Trigonal HgIn4As4O from first principles

HgIn4As4O was built from HgGa4As4S (R3m; itself a constructed crystal) by replacing Ga by In, then replacing S by O.

We optimised the atoms and lattice with plane-wave r2SCAN, keeping the symmetry. For comparison we relaxed it with the hybrid HSE06, PBEsol and the machine-learned potential SevenNet-l3i5+D3(BJ).

Computing times, on virtual CPUs of a shared Intel Xeon server
Method | k-points | One run
r2SCAN | 7×7×7 | 4.6 min on 2 CPUs
PBEsol | 7×7×7 | 2.6 min on 2 CPUs
r2SCAN+D3(BJ)-ATM | 7×7×7 | 7.2 min on 2 CPUs
HSE06 | 4×4×4 | 4.6 min on 4 CPUs
HISS | 4×4×4 | 5.1 min on 2 CPUs
SevenNet-l3i5+D3(BJ) | n/a | under 1 s on 1 CPU
One run is the wall time to compute the 10-atom cell from scratch, at fixed geometry with those k-points, plus any analysis of its bands, orbitals and charges, which differs between methods. Semilocal runs correct the energies, forces and stresses of HSE06 and HISS for a coarse k-mesh, and a single run's time leaves them out.

A machine-learned potential finds that this structure, once disturbed, distorts and gains at least 22 meV per atom.

The crystal is trigonal (R3m). Its primitive cell in extended XYZ format, in Å:
10
Lattice="4.2592 0 0 -2.1296 -3.6886 0 0 2.4591 -16.829" pbc="T T T"
O 2.13 1.23 -15.81
In 0 0 -10.223
In 0 -2.459 -3.101
In 2.13 1.23 -13.748
In 2.13 -1.23 -6.665
As 0 0 -2.222
As 0 0 -12.854
As 0 -2.459 -5.745
As 2.13 -1.23 -9.3
Hg 2.13 -1.23 -16.494

Hg has 1 As at 2.56 and 3 O at 2.55 Å.

Method | Formation energy (eV/atom) | Volume per atom (Å³) | Highest TO phonon at Γ (cm⁻¹)
r2SCAN | −0.371 | 26.44 | 523
HSE06 | −0.323 | 26.47 | n/a
PBEsol | −0.211 | 26.11 | 504
SevenNet-l3i5+D3(BJ) | −0.211 | 26.36 | 465

It has no band gap in r2SCAN. It has none in HSE06 either.

At 0 K, r2SCAN finds it unstable, with imaginary vibration at the zone centre (down to 52i cm⁻¹).